Relaxed structures from a DFT study of the aqueous cleavage of the Ti-N bond of Ti(OH)3-NHTi(OH)3 (a cluster model of the oxidised surface of a nitride of Ti) by HO2⁻ (keeping its O-O bond); 3 further explicit waters

They can include metastable forms and fragments. Learned potentials proposed many of the starting structures.

The reactants' complex (14 H, 1 N, 11 O and 2 Ti atoms, charge -1, singlet), relaxed in B3LYP-D4 in a continuum of water:
28
pbc="F F F"
O 2.99 2.148 1.382
Ti 1.708 0.819 1.17
O 1.822 -0.358 2.351
O 1.824 0.056 -0.529
N -0.164 1.683 1.449
Ti -1.868 0.848 0.603
O -2.04 1.629 -0.873
O -3.296 1.164 1.747
O -1.637 -0.975 0.341
O 0.003 2.046 -2.485
O 0.534 0.726 -2.713
O 0.176 -2.509 1.73
O -0.875 -1.605 -2.24
O 1.33 -2.65 -0.819
H 3.585 2.195 2.145
H -0.519 -0.734 -2.536
H 1.743 -0.926 -0.627
H -0.108 2.655 1.122
H 0.948 -2.74 0.087
H -4 1.804 1.559
H -0.554 -1.99 1.316
H 0.555 -2.462 -1.388
H -0.318 1.738 2.463
H 0.794 -1.806 2.041
H -1.475 -1.905 -2.939
H -0.793 1.876 -1.894
H 1.078 0.547 -1.883
H -1.443 -1.274 -0.579

The products' complex (14 H, 1 N, 11 O and 2 Ti atoms, charge -1, singlet), relaxed in B3LYP-D4 in a continuum of water:
28
pbc="F F F"
O 1.863 2.008 -0.341
Ti 2.359 0.499 -0.878
O 1.152 -0.284 -2.022
O 4.093 0.457 -1.526
N 2.179 -0.73 0.846
Ti -1.942 -0.847 0.2
O -1.603 -2.658 -0.108
O -1.43 -0.024 -1.442
O -0.674 -0.265 1.382
O -3.584 0.109 0.144
O -3.566 -0.948 1.167
O -0.101 2.395 1.432
O 0.851 -3.034 -1.419
O -2.895 2.689 1.027
H 2.74 -0.417 1.644
H 0.175 -0.109 -1.902
H 4.716 1.196 -1.454
H 2.425 -1.707 0.662
H -2.282 -3.3 -0.366
H -2.032 0.543 -1.943
H -0.493 0.705 1.491
H -0.011 -2.968 -0.951
H 0.29 2.765 2.237
H 1.184 -0.708 1.134
H 0.641 2.331 0.77
H 1.037 -2.107 -1.682
H -1.924 2.626 1.136
H -3.169 1.783 0.763

An intermediate (14 H, 1 N, 11 O and 2 Ti atoms, charge -1, singlet), relaxed in B3LYP-D4 in a continuum of water:
28
pbc="F F F"
O 2.868 -0.114 1.282
Ti 2.095 1.15 0.125
O 1.692 0.426 -1.575
O 3.058 2.497 -0.025
N 0.31 1.689 0.958
Ti -1.566 0.81 0.217
O -1.048 1.393 -1.476
O -2.838 -0.6 -0.985
O -0.985 -0.78 1.014
O -2.279 2.129 1.353
O -3.311 1.341 0.701
O -1.462 -2.116 -2.729
O 0.936 -1.013 2.995
O 0.571 -2.022 -0.956
H 3.717 0.043 1.722
H 2.144 0.694 -2.388
H -3.332 -1.229 -0.436
H 0.176 2.702 0.898
H -0.137 1.147 -1.738
H -2.354 -1.154 -1.658
H -0.345 -0.799 1.765
H 0.341 1.483 1.962
H -0.647 -2.141 -2.158
H -1.212 -1.601 -3.51
H 0.848 -0.358 3.704
H 1.69 -0.69 2.441
H 1.052 -1.226 -1.28
H 0.016 -1.661 -0.223

An intermediate (14 H, 1 N, 11 O and 2 Ti atoms, charge -1, singlet), relaxed in B3LYP-D4 in a continuum of water:
28
pbc="F F F"
O 2.744 1.94 1.782
Ti 1.663 0.793 0.804
O 1.137 -0.519 1.716
O 2.483 0.274 -0.793
N -0.021 1.803 0.191
Ti -1.734 0.734 -0.521
O -2.574 1.726 -1.553
O -2.574 0.906 1.175
O -2.122 -1.132 -0.736
O 0.707 1.007 -2.71
O -0.262 0.113 -2.136
O -0.165 -2.598 0.475
O -1.143 -0.131 3.279
O 1.188 -2.048 -1.765
H 2.895 1.84 2.734
H -1.716 0.254 2.573
H 2.341 -0.645 -1.1
H 0.28 2.471 -0.529
H 0.741 -2.422 -0.954
H -3.137 1.671 1.363
H -0.945 -2.125 0.086
H 1.24 -2.765 -2.414
H -0.363 2.374 0.971
H 0.302 -1.894 0.987
H -0.296 -0.291 2.807
H 1.467 0.926 -2.07
H 0.223 -0.77 -2.062
H -2.36 -1.492 -1.602

An intermediate (14 H, 1 N, 11 O and 2 Ti atoms, charge -1, singlet), relaxed in B3LYP-D4 in a continuum of water:
28
pbc="F F F"
O -2.843 1.204 2.873
Ti -1.623 0.424 1.7
O -1.797 -1.244 1.606
O 0.114 0.915 2.127
N -1.958 1.148 -0.207
Ti -0.285 1.301 -1.54
O -0.634 2.332 -2.796
O 0.631 2.379 -0.269
O -1.058 -0.556 -2.233
O 2.599 1.182 -1.696
O 1.436 0.335 -1.905
O -0.748 -2.496 -0.542
O 2.156 -0.912 2.161
O 1.909 -1.787 -0.403
H -3.571 0.709 3.278
H 2.148 -1.245 1.228
H 0.858 0.264 2.169
H -2.315 2.105 -0.103
H 0.227 -2.4 -0.431
H 0.634 1.982 0.63
H -0.967 -1.35 -1.599
H 2.618 -2.31 -0.805
H -2.707 0.621 -0.666
H -1.135 -2.094 0.28
H 3.015 -0.476 2.266
H 2.247 1.815 -1.024
H 1.766 -0.996 -1.005
H -0.718 -0.849 -3.093
